Relaxed structures: amorphous Hf61Al39 oxynitride with 24% N

A learned potential made each cell by melting and quenching, and DFT then relaxed it at 0 K.

A cell of the glass, with its volume free (Al15Hf24N15O48), relaxed in r2SCAN+rVV10:
102
Lattice="10.7185 0 0 0 10.7185 0 0 0 10.7185" pbc="T T T"
N 10.353 2.17 0.015
Hf 3.211 7.835 0.049
Al 1.414 5.489 0.146
O 2.877 9.811 0.192
N 2.113 3.933 0.828
Hf 5.824 4.991 0.823
O 9.463 7.688 0.791
O 4.087 6.055 0.886
N 1.443 7.157 0.864
O 7.099 9.378 0.903
O 5.241 0.58 0.96
O 0.408 9.647 1.238
Hf 1.301 2.088 1.311
Hf 8.799 2.854 1.417
N 6.818 3.345 1.797
O 8.661 0.915 1.948
O 8.846 5.205 1.886
N 4.194 8.53 1.932
Al 5.732 1.919 1.953
O 2.895 0.919 2.139
Hf 0.089 7.55 2.344
Al 9.923 10.501 2.315
Al 2.918 4.187 2.444
Hf 2.447 9.689 2.369
Hf 5.922 9.719 2.38
O 4.41 3.169 2.505
O 5.803 5.798 2.734
Al 4.286 6.812 2.733
O 10.253 3.171 2.763
O 0.504 0.752 3.022
O 2.037 2.958 3.341
O 3.038 5.648 3.347
O 9.667 9.069 3.305
N 5.758 0.924 3.527
O 0.33 5.95 3.546
O 1.615 8.227 3.543
Hf 5.986 4.021 3.842
Hf 9.317 4.953 3.908
Hf 3.694 1.542 3.991
N 6.926 9.188 4.294
O 3.406 10.195 4.257
O 4.424 7.522 4.394
Hf 0.491 2.216 4.453
O 7.802 3.592 4.531
Al 8.656 8.545 4.607
N 8.47 6.679 4.802
Hf 1.844 6.537 4.927
Al 6.631 0.202 5.033
O 4.735 2.95 5.105
Hf 6.314 7.242 5.331
O 10.126 3.618 5.359
N 5.849 5.3 5.405
Al 3.752 8.842 5.377
O 2.336 1.839 5.489
O 8.102 0.927 5.816
O 0.159 0.955 6.032
O 2.931 5.328 6.28
O 0.361 6.279 6.258
N 2.357 8.069 6.274
O 9.292 8.856 6.285
O 5.555 0.329 6.506
Hf 8.274 2.974 6.515
Hf 4.723 4.327 6.645
O 5.088 8.506 6.579
Hf 9.298 6.683 6.958
O 7.232 6.989 7.163
Hf 9.49 10.696 7.16
Hf 1.846 1.34 7.328
O 3.145 10.395 7.414
Al 5.224 1.632 7.632
N 6.452 2.997 7.639
O 9.062 4.665 7.562
Al 1.837 9.188 7.63
O 3.712 2.584 7.756
Al 4.957 9.805 7.84
Hf 2.89 6.687 7.858
N 9.269 1.937 8.07
O 4.764 5.73 8.15
O 0.678 10.442 8.055
O 1.337 3.024 8.408
Hf 6.094 7.213 8.738
O 6.452 9.255 8.801
O 4.873 0.533 9.02
Hf 10.197 3.568 8.955
O 9.438 7.196 8.976
N 1.605 7.994 8.99
O 4.202 8.063 8.965
O 2.42 5.382 9.379
N 9.151 10.053 9.374
Al 6.842 2.904 9.468
Hf 3.14 3.471 9.623
Al 9.24 1.102 9.754
Hf 10.604 8.617 10.017
O 7.441 1.284 10.073
Al 7.366 10.105 10.059
O 5.172 3.491 10.151
O 8.214 3.859 10.157
O 10.558 5.085 10.253
O 2.643 1.663 10.354
N 6.789 6.296 10.368
Al 3.925 0.446 10.535
Hf 8.778 6.022 10.681

A cell of the glass, with its volume free (Al15Hf24N15O48), relaxed in r2SCAN+rVV10:
102
Lattice="10.6735 0 0 0 10.6735 0 0 0 10.6735" pbc="T T T"
Al 0.725 3.659 0.128
Hf 6.838 8.788 0.122
O 9.694 3.881 0.301
O 0.768 1.954 0.55
Hf 6.395 5.337 0.531
O 1.761 4.862 0.913
O 4.777 8.274 0.986
Hf 1.587 0.131 1.245
O 4.485 4.978 1.246
Hf 1.109 6.866 1.202
O 10.137 10.52 1.206
O 2.004 8.791 1.252
O 5.174 1.787 1.385
Hf 9.526 1.828 1.377
O 7.434 4.014 1.897
O 7.476 9.311 1.886
O 6.723 6.591 2.114
Al 6.464 2.606 2.263
Al 3.509 8.505 2.251
O 7.748 1.448 2.578
O 2.606 2.973 2.628
O 10.237 5.976 2.707
O 2.583 6.827 2.748
O 3.298 10.353 2.681
O 10.12 3.099 2.875
Hf 3.37 4.871 2.916
O 0.978 0.901 3.041
Hf 3.935 1.582 3.124
Hf 8.838 4.652 3.282
O 0.432 8.423 3.37
O 5.262 3.156 3.491
Hf 7.227 10.329 3.477
O 4.541 8.348 3.736
Hf 6.139 6.931 3.918
O 5.36 0.354 4.112
O 1.619 4.769 4.092
Hf 1.021 2.766 4.177
Hf 0.789 6.662 4.252
Hf 0.398 10.118 4.478
O 8.945 10.556 4.487
N 7.371 5.381 4.605
O 7.229 8.528 4.597
N 4.476 5.555 4.661
Al 4.008 9.754 4.665
O 2.845 1.787 4.891
O 9.275 3.648 5.19
O 2.304 9.589 5.28
O 0.146 1.371 5.416
Hf 5.76 4.003 5.378
O 6.982 2.281 5.481
O 10.32 5.983 5.756
O 2.077 6.985 5.872
Hf 8.916 1.718 5.986
Al 3.649 6.225 6.208
Hf 8.483 9.021 6.18
N 10.486 9.107 6.178
O 4.834 9.918 6.217
O 1.324 3.464 6.433
Hf 8.486 5.288 6.454
Al 2.844 2.403 6.563
Al 1.467 8.529 6.633
Hf 5.754 1.057 6.668
N 4.591 2.862 6.696
N 7.7 0.09 6.879
O 4.71 7.453 6.899
N 6.474 4.856 7.233
N 8.008 7.275 7.222
Hf 0.882 5.38 7.437
O 3.003 5.402 7.686
Al 4.351 9.128 7.699
O 1.91 1.385 7.79
Al 0.579 2.568 7.943
N 9.425 2.198 7.997
O 0.621 7.347 8.008
O 2.538 9.034 8.043
Hf 6.213 6.693 8.113
N 9.528 5.096 8.305
O 4.21 0.181 8.398
Al 5.807 3.537 8.397
N 6.332 1.789 8.488
Al 2.427 0.103 8.886
Hf 7.974 0.613 8.917
N 1.302 3.918 9.075
Hf 9.133 7.08 9.068
O 5.241 8.458 9.111
Al 8.801 3.562 9.426
Al 1.388 8.139 9.399
O 4.402 3.301 9.548
N 8.542 9.312 9.498
O 4.956 5.941 9.656
O 0.96 9.953 9.722
O 7.063 4.042 9.758
Hf 3.079 4.864 9.78
Hf 4.932 1.312 10.038
N 7.346 6.833 10.025
N 2.517 6.925 10.165
Al 4.207 7.494 10.223
O 6.382 10.649 10.301
O 8.447 1.859 10.43
O 3.025 0.623 10.535
N 10.521 7.682 10.55
Al 10.025 9.447 10.515

A cell of the glass, with its volume free (Al15Hf24N15O48), relaxed in r2SCAN+rVV10:
102
Lattice="10.6844 0 0 0 10.6844 0 0 0 10.6844" pbc="T T T"
Hf 7.683 10.654 0.081
Hf 2.378 6.657 0.47
O 0.652 4.086 0.802
N 2.668 0.073 0.876
Al 4.261 0.88 1.023
Hf 6.818 5.358 0.997
Al 10.168 8.781 1.108
O 5.693 10.426 1.147
O 10.508 10.576 1.123
O 1.157 8.242 1.314
N 3.742 8.073 1.373
N 8.742 4.795 1.707
O 6.22 6.967 1.818
O 3.633 5.416 1.855
Al 2.482 9.302 1.923
O 8.171 0.318 2.036
O 2.525 2.958 2.032
O 6.164 3.892 2.325
N 9.181 8.141 2.434
Al 9.844 0.701 2.558
O 4.616 1.461 2.713
O 9.813 2.436 2.765
Hf 0.724 3.744 2.835
Hf 4.528 6.919 2.886
Hf 4.219 3.76 3.041
O 0.615 5.784 2.97
Hf 9.331 6.319 3.09
Hf 6.509 0.189 3.159
Hf 8.032 3.611 3.483
O 2.711 9.784 3.643
O 7.593 5.71 3.907
O 7 1.886 4.047
Al 9.421 9.025 4.004
N 10.41 10.539 4.026
O 2.137 4.234 4.328
O 4.715 5.221 4.328
N 2.772 7.014 4.401
O 7.782 9.689 4.427
Hf 3.532 0.85 4.471
O 9.815 4.305 4.484
O 5.182 10.126 4.498
O 5.506 7.452 4.688
O 4.358 2.756 4.884
O 10.02 7.451 4.897
Hf 1.155 5.989 5.042
Al 2.66 8.668 5.02
O 1.861 1.688 5.189
O 7.455 3.872 5.599
Hf 7.014 6.26 5.727
Al 4.116 6.377 5.676
Al 5.439 8.887 5.733
Hf 0.335 0.309 5.868
Hf 6.148 2.315 6.102
O 1.625 9.432 6.128
Al 7.912 9.853 6.234
Hf 2.829 3.519 6.262
O 4.157 0.724 6.362
O 3.883 8.367 6.409
O 0.708 4.47 6.46
O 6.938 8.365 6.521
Hf 9.386 3.982 6.648
O 8.784 6.002 6.636
N 7.131 0.705 6.796
Al 9.764 7.605 6.793
N 9.651 9.583 6.792
N 3.026 5.483 6.907
O 5.503 5.92 6.909
N 10.044 1.952 6.992
O 0.767 7.036 7.11
N 4.833 2.97 7.612
O 1.687 0.521 7.791
Al 8.477 1.404 7.814
O 7.729 3.06 8.037
Hf 2.353 9.044 8.093
Hf 3.581 1.252 8.199
N 2.155 3.054 8.201
Al 0.698 1.974 8.269
Hf 1.374 5.391 8.274
O 8.942 7.821 8.373
O 10.181 4.334 8.683
Hf 4.424 5.834 8.709
Al 9.692 9.421 8.778
N 3.896 10.067 8.929
O 8.958 0.368 9.16
Hf 6.065 2.962 9.253
N 3.148 7.477 9.338
O 0.724 9.499 9.402
O 5.81 7.155 9.451
Al 7.617 7.733 9.539
O 6.683 9.314 9.701
N 2.837 4.969 9.866
O 0.817 1.754 10.034
O 5.708 4.687 10.053
O 0.524 6.41 10.1
Hf 4.734 8.759 10.248
O 4.2 2.085 10.309
O 8.096 6.15 10.25
O 7.026 1.789 10.472
Hf 9.815 5.098 10.499
O 8.972 8.887 10.499
Al 1.125 0.121 10.634
Hf 2.299 3.162 10.583

A cell of the glass, with its volume free (Al15Hf24N15O48), relaxed in r2SCAN+rVV10:
102
Lattice="10.7307 0 0 0 10.7307 0 0 0 10.7307" pbc="T T T"
Hf 0.087 0.52 0.055
Hf 6.438 2.456 0.263
Al 1.298 2.996 0.383
O 9.644 8.18 0.35
N 2.363 4.479 0.589
O 5.806 4.403 0.748
N 1.836 1.254 0.794
O 4.529 2.307 0.926
O 6.051 7.792 0.956
N 10.424 2.63 1.227
Hf 7.043 5.929 1.221
N 1.815 7.538 1.2
O 4.805 10.039 1.298
Al 1.46 5.765 1.636
Hf 3.78 8.116 1.603
O 7.524 9.924 1.688
O 10.424 10.225 1.704
O 7.457 1.933 1.798
Al 9.009 8.921 1.792
Hf 3.545 0.857 1.851
Hf 4.007 4.161 1.859
Al 0.904 8.865 2.048
O 4.337 6.182 2.053
Al 9.623 3.872 2.329
O 10.583 5.463 2.363
O 7.939 7.53 2.533
Al 6.441 8.707 2.535
O 2.471 9.711 2.509
N 8.05 4.866 2.748
Hf 0.719 1.633 2.927
O 10.304 8.306 3.141
O 2.338 5.207 3.192
N 2.634 2.305 3.251
O 4.846 8.25 3.344
Hf 7.027 0.773 3.365
O 5.006 1.099 3.472
Hf 9.307 6.408 3.745
N 4.847 4.169 3.811
N 10.382 3.128 3.994
O 6.848 9.547 4.096
O 0.802 0.102 4.225
O 9.002 0.554 4.172
Hf 4.107 6.313 4.173
Al 4.187 2.473 4.312
Hf 6.797 4.49 4.473
O 2.539 7.63 4.466
N 7.215 2.441 4.692
O 6.148 6.51 4.69
Hf 2.464 9.646 4.651
Hf 1.265 4.408 4.821
Al 9.063 2.188 4.899
Hf 9.905 9.571 5.013
O 8.665 7.884 5.121
Al 6.89 8.108 5.127
O 8.53 5.276 5.311
N 0.279 6.045 5.532
O 3.014 5.21 5.776
N 0.963 8.998 5.909
O 3.888 10.066 5.868
O 3.942 2.311 6.013
Al 6.936 2.51 6.533
Hf 1.863 7.162 6.51
O 4.097 7.214 6.469
O 1.066 3.369 6.573
Al 9.546 5.822 6.622
O 8.818 2.173 6.696
O 6.292 8.542 6.689
N 6.266 4.217 6.827
N 9.385 9.969 6.943
Al 4.347 8.892 7.078
O 6.499 1.023 7.34
Hf 4.518 5.354 7.346
O 1.136 1.059 7.543
Hf 2.749 2.376 7.52
O 8.502 6.768 7.777
Hf 0.585 9.852 7.773
Hf 10.407 2.599 7.943
O 9.498 4.527 7.907
O 2.603 8.782 7.884
Al 7.037 7.728 8.017
Hf 8.164 0.07 8.235
O 0.312 7.695 8.213
O 2.6 6.254 8.432
Al 5.214 0.669 8.475
O 3.498 4.043 8.48
O 5.959 6.373 8.503
O 5.031 9.663 8.517
Hf 7.506 4.828 8.562
O 3.725 1.344 8.828
N 9.654 1.011 9.176
O 7.532 8.977 9.191
O 7.302 3.041 9.301
O 1.109 3.271 9.306
Al 2.093 4.839 9.467
Hf 9.71 6.878 9.671
Hf 2.008 7.847 9.684
O 1.018 9.685 9.858
O 6.255 0.623 9.967
O 0.704 5.996 10.099
O 3.919 8.243 10.315
N 8.163 5.709 10.354
Hf 5.779 9.346 10.373
